Relaxed crystal structures

Y2Fe17N3 (R-3m), relaxed in r2SCAN:
{"group": "R-3m", "cell": {"a": 8.686, "c": 12.593}, "sites": [["Y", "6c", 0, 0, 0.341], ["Fe", "6c", 0, 0, 0.0959], ["Fe", "9d", 0.5, 0, 0.5], ["Fe", "18f", 0.2829, 0, 0], ["Fe", "18h", 0.1625, 0.8375, 0.18], ["N", "9e", 0.5, 0, 0]]}

YFe2RuB2 (R-3m), relaxed in r2SCAN:
{"group": "R-3m", "cell": {"a": 9.007, "c": 9.331}, "sites": [["Y", "3a", 0, 0, 0], ["Y", "6c", 0, 0, 0.3278], ["Ru", "9d", 0.5, 0, 0.5], ["Fe", "18h", 0.1707, 0.8293, 0.154], ["B", "18f", 0.3483, 0, 0]]}

YReFe2B2 (R-3m), relaxed in r2SCAN:
{"group": "R-3m", "cell": {"a": 8.995, "c": 9.542}, "sites": [["Y", "3a", 0, 0, 0], ["Y", "6c", 0, 0, 0.3292], ["Re", "9d", 0.5, 0, 0.5], ["Fe", "18h", 0.1704, 0.8296, 0.15], ["B", "18f", 0.3536, 0, 0]]}

YFe2IrB2 (R-3m), relaxed in r2SCAN:
{"group": "R-3m", "cell": {"a": 9.003, "c": 9.372}, "sites": [["Y", "3a", 0, 0, 0], ["Y", "6c", 0, 0, 0.3274], ["Ir", "9d", 0.5, 0, 0.5], ["Fe", "18h", 0.1714, 0.8286, 0.1517], ["B", "18f", 0.3548, 0, 0]]}

Y2UFe6Ru3B6 (R-3m), relaxed in r2SCAN:
{"group": "R-3m", "cell": {"a": 8.802, "c": 9.532}, "sites": [["U", "3a", 0, 0, 0], ["Y", "6c", 0, 0, 0.3257], ["Ru", "9d", 0.5, 0, 0.5], ["Fe", "18h", 0.1733, 0.8267, 0.1469], ["B", "18f", 0.3681, 0, 0]]}

Y2HfFe6Ru3B6 (R-3m), relaxed in r2SCAN:
{"group": "R-3m", "cell": {"a": 8.783, "c": 9.391}, "sites": [["Hf", "3a", 0, 0, 0], ["Y", "6c", 0, 0, 0.3263], ["Ru", "9d", 0.5, 0, 0.5], ["Fe", "18h", 0.1704, 0.8296, 0.1406], ["B", "18f", 0.3768, 0, 0]]}

YFe2OsB2 (R-3m), relaxed in r2SCAN:
{"group": "R-3m", "cell": {"a": 9.038, "c": 18.664}, "sites": [["Y", "3a", 0, 0, 0], ["Y", "3b", 0, 0, 0.5], ["Y", "6c", 0, 0, 0.3345], ["Y", "6c", 0, 0, 0.1707], ["Os", "18h", 0.5006, 0.4994, 0.0809], ["Fe", "18h", 0.1628, 0.8372, 0.086], ["Fe", "18h", 0.8375, 0.1625, 0.084], ["B", "18f", 0.3217, 0, 0], ["B", "18g", 0.3375, 0, 0.5]]}

YReFe2B2 (R-3m), relaxed in r2SCAN:
{"group": "R-3m", "cell": {"a": 9.1, "c": 18.732}, "sites": [["Y", "3a", 0, 0, 0], ["Y", "3b", 0, 0, 0.5], ["Y", "6c", 0, 0, 0.3349], ["Y", "6c", 0, 0, 0.1698], ["Re", "18h", 0.5008, 0.4992, 0.0797], ["Fe", "18h", 0.163, 0.837, 0.0873], ["Fe", "18h", 0.8369, 0.1631, 0.0847], ["B", "18f", 0.3188, 0, 0], ["B", "18g", 0.3356, 0, 0.5]]}

Y5ScFe12Os6B12 (R-3m), relaxed in r2SCAN:
{"group": "R-3m", "cell": {"a": 8.998, "c": 18.645}, "sites": [["Sc", "3a", 0, 0, 0], ["Y", "3b", 0, 0, 0.5], ["Y", "6c", 0, 0, 0.3342], ["Y", "6c", 0, 0, 0.1695], ["Os", "18h", 0.5007, 0.4993, 0.0809], ["Fe", "18h", 0.1618, 0.8382, 0.085], ["Fe", "18h", 0.8384, 0.1616, 0.083], ["B", "18f", 0.3201, 0, 0], ["B", "18g", 0.3379, 0, 0.5]]}

Y2ScFe6Os3B6 (R-3m), relaxed in r2SCAN:
{"group": "R-3m", "cell": {"a": 8.99, "c": 18.511}, "sites": [["Y", "3a", 0, 0, 0], ["Y", "3b", 0, 0, 0.5], ["Y", "6c", 0, 0, 0.3338], ["Sc", "6c", 0, 0, 0.1709], ["Os", "18h", 0.5024, 0.4976, 0.0816], ["Fe", "18h", 0.1615, 0.8385, 0.0872], ["Fe", "18h", 0.8374, 0.1626, 0.0852], ["B", "18f", 0.3209, 0, 0], ["B", "18g", 0.3383, 0, 0.5]]}

Y2Fe8Os3Be6 (R-3m), relaxed in r2SCAN:
{"group": "R-3m", "cell": {"a": 8.558, "c": 11.843}, "sites": [["Y", "6c", 0, 0, 0.3444], ["Fe", "6c", 0, 0, 0.0998], ["Os", "9d", 0.5, 0, 0.5], ["Be", "18f", 0.2785, 0, 0], ["Fe", "18h", 0.1674, 0.8326, 0.1821]]}

Y2TiFe6Os3B6 (R-3m), relaxed in r2SCAN:
{"group": "R-3m", "cell": {"a": 8.89, "c": 18.578}, "sites": [["Y", "3a", 0, 0, 0], ["Y", "3b", 0, 0, 0.5], ["Y", "6c", 0, 0, 0.3347], ["Ti", "6c", 0, 0, 0.1714], ["Os", "18h", 0.5045, 0.4955, 0.0816], ["Fe", "18h", 0.1593, 0.8407, 0.0887], ["Fe", "18h", 0.8378, 0.1622, 0.0864], ["B", "18f", 0.3181, 0, 0], ["B", "18g", 0.3373, 0, 0.5]]}

Y2ScFe6Os3B6 (R-3m), relaxed in r2SCAN:
{"group": "R-3m", "cell": {"a": 8.957, "c": 9.277}, "sites": [["Sc", "3a", 0, 0, 0], ["Y", "6c", 0, 0, 0.3263], ["Os", "9d", 0.5, 0, 0.5], ["Fe", "18h", 0.1696, 0.8304, 0.1487], ["B", "18f", 0.3535, 0, 0]]}

Y2ScFe6Os3B6 (C222), relaxed in r2SCAN:
{"group": "C222", "cell": {"a": 5.113, "b": 8.954, "c": 9.331}, "sites": [["Sc", "2a", 0, 0, 0], ["Y", "4i", 0, 0, 0.3304], ["Os", "2c", 0.5, 0, 0.5], ["Os", "4k", 0.25, 0.25, 0.1562], ["Fe", "4k", 0.25, 0.25, 0.4853], ["Fe", "4k", 0.25, 0.25, 0.8609], ["Fe", "4j", 0, 0.5, 0.1931], ["B", "4g", 0, 0.3853, 0], ["B", "8l", 0.97, 0.3195, 0.3309]]}
